Relaxed surfaces of Ir2S3Ge3 (R-3)

Miller indices refer to the conventional cell with roughly a = 11.7 Å, c = 7.2 Å. A slab's termination, or an adsorbate's site, needn't be the most stable one. Unless it was free, the lattice is the bulk crystal's, which may come from another functional.

A (02-21) slab (18 Ge, 12 Ir and 18 S atoms), relaxed in r2SCAN with the first 16 atoms held:
48
Lattice="8.3517 0 0 -0.0412 8.3516 0 0 0 25.7002" pbc="T T F"
Ge 5.536 8.303 11.336
S 4.213 5.363 11.449
S 2.905 8.321 11.407
Ge 4.211 2.965 11.527
Ir 2.129 2.037 12.26
Ir 6.305 2.037 12.26
Ir 2.109 6.212 12.26
Ir 6.284 6.212 12.26
Ge 0.047 1.109 12.993
S 1.312 4.104 13.113
S 0.004 7.062 13.071
Ge 7.032 4.122 13.184
S 5.466 1.216 14.331
Ge 3.067 1.293 14.346
Ge 5.367 6.935 14.35
S 2.968 7.013 14.365
S 7.072 4.174 7.233
Ge 1.194 4.217 7.34
S 0.062 1.22 7.475
Ge 0.065 7.258 7.59
Ir 2.093 2.128 8.132
Ir 6.354 6.197 8.132
Ir 6.396 2.117 8.236
Ir 2.059 6.206 8.262
Ge 4.201 5.327 8.803
S 4.216 2.941 8.888
Ge 2.939 8.322 8.859
S 5.498 8.315 8.885
Ge 1.243 2.823 10.185
S 7.152 2.861 10.217
S 1.215 5.386 10.209
Ge 7.163 5.451 10.183
Ge 1.363 4.101 15.47
S 7.144 4.13 15.589
S 0.077 1.125 15.653
Ge 0.02 7.11 15.797
Ir 6.342 2.009 16.404
Ir 2.147 6.156 16.418
Ir 2.162 1.994 16.477
Ir 6.29 6.16 16.471
Ge 4.231 5.119 16.842
Ge 3.116 8.252 17.148
S 4.242 2.902 17.152
S 5.467 8.269 17.37
Ge 0.94 3.139 18.184
S 7.091 2.849 18.53
S 1.24 5.382 18.5
Ge 7.075 5.411 18.717

A (02-21) slab (18 Ge, 12 Ir and 18 S atoms), relaxed in r2SCAN:
48
Lattice="8.3517 0 0 -0.0412 8.3516 0 0 0 26.8516" pbc="T T F"
S 8.109 2.813 7.687
Ge -0.012 5.209 7.94
S 2.905 8.307 8.343
S 4.188 5.304 8.496
Ge 5.357 8.306 8.489
Ge 4.252 3.04 8.719
Ir 6.324 6.215 9.214
Ir 2.155 2.022 9.28
Ir 6.362 2.039 9.314
Ir 2.054 6.179 9.309
Ge 0.079 1.103 10.081
S 1.346 4.084 10.148
S 0.018 7.09 10.099
Ge 7.021 4.117 10.222
S 5.461 1.194 11.321
Ge 3.044 1.271 11.313
Ge 5.381 6.907 11.306
S 2.983 7.028 11.371
Ge 1.413 4.111 12.501
S 0.078 1.158 12.65
S 7.126 4.128 12.606
Ge 0.036 7.111 12.685
Ir 2.15 2.016 13.426
Ir 6.326 2.016 13.426
Ir 2.129 6.192 13.426
Ir 6.305 6.192 13.426
S 4.221 2.875 14.202
Ge 4.222 5.273 14.166
S 5.484 8.256 14.246
Ge 2.845 8.273 14.351
Ge 1.255 2.761 15.538
S 7.19 2.838 15.531
S 1.275 5.356 15.481
Ge 7.229 5.477 15.546
Ge 5.589 8.267 16.63
S 2.912 8.3 16.704
Ge 4.221 2.93 16.771
S 4.241 5.294 16.753
Ir 6.289 1.994 17.538
Ir 2.204 6.205 17.543
Ir 2.145 2.01 17.572
Ir 6.286 6.169 17.638
Ge 0.048 0.992 18.133
Ge 7.252 4.078 18.363
S 0.07 7.08 18.356
S 1.353 4.077 18.509
Ge 4.27 7.175 18.911
S 4.542 1.22 19.165

A (10-11) slab (12 Ge, 8 Ir and 12 S atoms), relaxed in r2SCAN with the first 13 atoms held:
32
Lattice="7.2209 0 0 -2.3911 6.8135 0 0 0 25.3366" pbc="T T F"
Ge -1.384 4.791 10.333
S 0.056 6.71 10.378
S 6.313 0.749 11.265
Ir 1.267 1.787 11.295
S 3.442 2.826 11.325
Ir 3.682 5.194 11.295
S 0.086 3.678 12.212
Ge 1.527 5.597 12.257
Ge 4.776 1.877 13.08
S 1.526 0.627 13.391
Ge 4.783 5.331 13.428
Ir 3.682 0.101 14.255
Ir -1.124 3.508 14.255
Ge 0.122 5.215 7.311
Ge 2.571 2.094 7.38
S 4.062 4.01 7.475
Ir 3.584 0.123 8.408
Ir -1.049 3.484 8.413
Ge 2.639 5.059 9.069
S 1.085 2.9 9.187
Ge 4.969 1.722 9.528
S 3.435 6.393 15.047
Ge 0.174 1.677 15.071
Ge 0.171 5.163 15.614
S 4.82 3.361 16.246
Ge 3.448 1.339 16.309
Ir 3.7 5.296 16.977
Ir 1.235 1.797 17.127
S 1.612 4.136 17.178
S -1.387 6.275 17.287
S 4.902 0.29 17.952
Ge 6.196 2.221 17.991

A (3-2-12) slab (24 Ge, 16 Ir and 24 S atoms), relaxed in r2SCAN with the first 26 atoms held:
64
Lattice="8.3517 0 0 4.1347 13.1856 0 0 0 25.0666" pbc="T T F"
Ge 8.428 3.228 10.638
S 4.221 7.603 10.805
S 9.642 10.379 11.207
Ge 7.243 10.457 11.196
Ge 1.443 0.309 11.411
S 7.163 0.349 11.473
Ir 2.17 2.58 11.628
Ir 6.346 2.58 11.628
S 5.529 4.811 11.782
Ge 2.898 4.851 11.844
S 7.185 7.967 12.048
Ge 9.584 7.888 12.059
S 4.254 10.742 12.45
Ge 4.264 1.932 12.617
Ir 6.326 11.805 12.95
Ir 10.501 11.805 12.95
Ge 4.252 8.492 13.283
S 8.397 12.867 13.45
Ge 7.284 2.535 13.841
S 1.331 2.457 13.852
S 2.987 5.613 14.118
Ge 5.619 5.573 14.056
Ir 6.346 7.844 14.272
Ir 10.522 7.844 14.272
S 9.705 10.075 14.427
Ge 7.074 10.115 14.489
S 4.277 0.407 7.426
Ir 6.437 1.343 7.806
Ir 2.187 1.31 8.043
Ge 8.459 11.378 8.124
S 8.48 2.373 8.216
Ge 3.141 5.035 8.568
S 5.507 5.059 8.609
S 7.133 8.245 8.78
Ge 9.556 8.323 8.924
Ir 6.402 10.457 9.024
Ir 10.449 10.521 9.109
S 5.501 12.654 9.066
Ge 11.282 12.745 9.14
Ge 5.513 2.76 9.408
S 3.082 2.776 9.478
S 8.418 5.457 9.905
Ge 4.244 9.819 9.917
Ir 2.135 6.539 10.274
Ir 6.337 6.53 10.374
S 7.279 0.035 14.639
Ge 1.324 0.008 14.69
Ge 8.437 7.006 15.016
S 4.295 2.805 15.124
Ir 2.189 3.889 15.562
Ir 6.372 3.869 15.655
Ge 4.327 0.554 15.918
S 8.447 4.968 15.96
S 5.425 7.739 16.5
Ge 2.912 7.861 16.609
S 7.165 10.944 16.733
Ge 9.574 10.829 16.778
Ir 10.595 13.015 16.768
Ir 2.184 0.005 16.858
Ge 7.327 2.075 16.993
Ge 5.169 5.5 16.951
S 1.413 2.218 17.138
S 2.938 5.398 17.313
Ge 4.249 12.547 17.783

A (4-3-11) slab (24 Ge, 16 Ir and 24 S atoms), relaxed in r2SCAN with the first 22 atoms held:
64
Lattice="8.3517 0 0 4.0935 13.2244 0 0 0 25.2582" pbc="T T F"
Ir 6.161 10.626 10.861
Ir 10.337 10.626 10.861
Ge 4.099 5.672 11.536
S 1.23 1.218 11.774
Ge 6.95 1.157 11.815
S 8.232 10.13 11.926
S 9.518 4.439 12.066
Ge 7.12 4.45 12.144
Ir 6.181 6.664 12.18
Ir 10.357 6.664 12.18
Ge 5.243 8.878 12.216
S 2.845 8.889 12.294
S 4.131 3.198 12.434
Ge 5.413 12.171 12.545
S 11.133 12.11 12.586
Ge 8.263 7.656 12.824
Ir 2.026 2.702 13.499
Ir 6.202 2.702 13.499
Ge 8.234 10.972 14.173
S 5.364 6.518 14.412
Ge 2.733 6.457 14.452
S 8.273 2.206 14.563
S 8.303 5.539 7.342
Ir 1.925 5.406 8.352
Ir 6.428 5.315 8.507
Ge 6.974 9.236 8.917
Ge 8.4 0.169 9.137
S 9.508 9.196 9.124
S 4.14 4.901 9.255
Ge 1.187 3.54 9.526
S 9.475 12.419 9.524
Ir 6.308 1.327 9.592
Ir 2.044 1.348 9.682
S 7.135 3.54 9.707
S 4.083 11.064 9.697
Ge 7.188 12.486 9.744
Ge 4.139 2.425 9.946
Ge 9.544 7.012 9.919
S 7 6.922 9.984
S 5.288 9.755 14.738
Ge 11.255 9.714 14.787
Ir 10.305 11.949 14.823
S 2.91 0.959 14.912
Ir 6.143 11.999 14.865
Ge 5.318 0.996 14.952
Ge 5.418 4.241 15.135
S 8.245 8.482 15.086
S 2.881 4.161 15.168
Ge 4.039 12.99 15.266
Ir 6.158 7.993 16.132
Ir 10.351 7.938 16.212
Ge 8.25 3.18 16.804
S 9.453 11.778 17.046
Ge 7.036 11.984 17.116
Ge 2.996 1.686 17.342
S 5.362 1.853 17.27
Ir 2.04 3.932 17.28
Ir 6.095 4.101 17.342
Ge 9.346 6.061 17.332
S 4.06 7.498 17.301
S 7.044 6.225 17.502
Ge 9.188 9.558 17.554
Ge 4.009 5.176 17.855
S 6.908 9.562 17.877

A (02-21) slab (36 Ge, 24 Ir and 36 S atoms), relaxed in r2SCAN:
96
Lattice="8.3517 0 0 -0.0824 16.7032 0 0 0 26.8804" pbc="T T F"
Ge 1.335 2.837 7
S 7.193 2.847 7.212
S 1.344 5.37 7.176
Ge 7.482 5.103 7.506
S 2.891 8.319 8.352
S 2.882 16.659 8.394
Ge 5.318 8.341 8.539
S 4.202 5.33 8.559
Ge 5.249 16.699 8.555
S 4.179 13.714 8.654
Ge 4.232 11.395 8.758
Ge 4.211 3.111 8.855
Ir 2.148 2.065 9.228
Ir 6.283 6.231 9.236
Ir 6.295 2.078 9.292
Ir 2.102 6.213 9.305
Ir 2.17 10.335 9.293
Ir 6.208 14.633 9.306
Ir 6.214 10.335 9.433
Ir 2.169 14.623 9.417
Ge 0.065 1.112 9.923
Ge 0.011 9.487 9.949
S 1.302 12.462 10.024
Ge 7.094 12.46 9.971
S -0.015 15.45 10.041
S 1.299 4.097 10.112
S 0.013 7.095 10.062
Ge 7.078 4.131 10.244
Ge 3.041 1.294 11.35
S 5.468 1.21 11.37
S 2.967 7.004 11.368
Ge 5.379 6.965 11.359
S 5.372 9.508 11.389
Ge 2.963 9.583 11.354
Ge 5.37 15.317 11.369
S 2.944 15.38 11.418
Ge 1.433 4.096 12.498
Ge 1.307 12.46 12.463
S 7.064 12.468 12.512
S 0.102 1.176 12.617
S 7.136 4.138 12.6
S 0.012 9.518 12.631
Ge 0.033 7.132 12.679
Ge -0.006 15.485 12.658
Ir 6.349 2.035 13.43
Ir 2.129 6.192 13.44
Ir 6.305 6.192 13.44
Ir 2.079 10.372 13.43
Ir 2.088 14.544 13.44
Ir 6.264 14.544 13.44
Ir 2.179 2.012 13.451
Ir 6.261 10.349 13.45
S 4.246 2.866 14.249
Ge 4.225 5.252 14.202
Ge 4.182 13.602 14.222
S 5.474 8.246 14.28
S 4.157 11.208 14.264
Ge 2.825 8.288 14.382
Ge 2.869 16.627 14.418
S 5.464 16.619 14.368
Ge 1.295 2.801 15.526
S 7.238 2.876 15.491
S 1.291 5.379 15.512
Ge 7.231 5.419 15.521
Ge 1.217 11.09 15.531
S 7.142 11.174 15.51
S 1.232 13.707 15.463
Ge 7.157 13.77 15.511
Ge 5.532 8.253 16.637
S 4.246 5.289 16.819
S 2.959 8.287 16.768
S 4.191 13.637 16.839
Ge 4.247 2.897 16.931
S 2.874 16.625 16.856
Ge 5.433 16.627 16.91
Ge 4.193 11.272 16.958
Ir 6.396 2.049 17.447
Ir 2.007 14.464 17.463
Ir 2.088 2.049 17.587
Ir 2.156 6.171 17.575
Ir 6.327 6.153 17.644
Ir 6.315 10.306 17.588
Ir 6.319 14.454 17.575
Ir 2.11 10.319 17.652
Ge 0.047 9.273 18.026
Ge 0.027 0.989 18.123
S -0.003 15.373 18.227
Ge 7.292 4.043 18.342
S 0.056 7.054 18.321
Ge 7.279 12.388 18.325
S 1.367 4.065 18.529
S 1.294 12.428 18.487
Ge 5.128 7.281 19.375
S 2.914 7.014 19.705
S 5.417 9.537 19.669
Ge 2.923 9.547 19.88
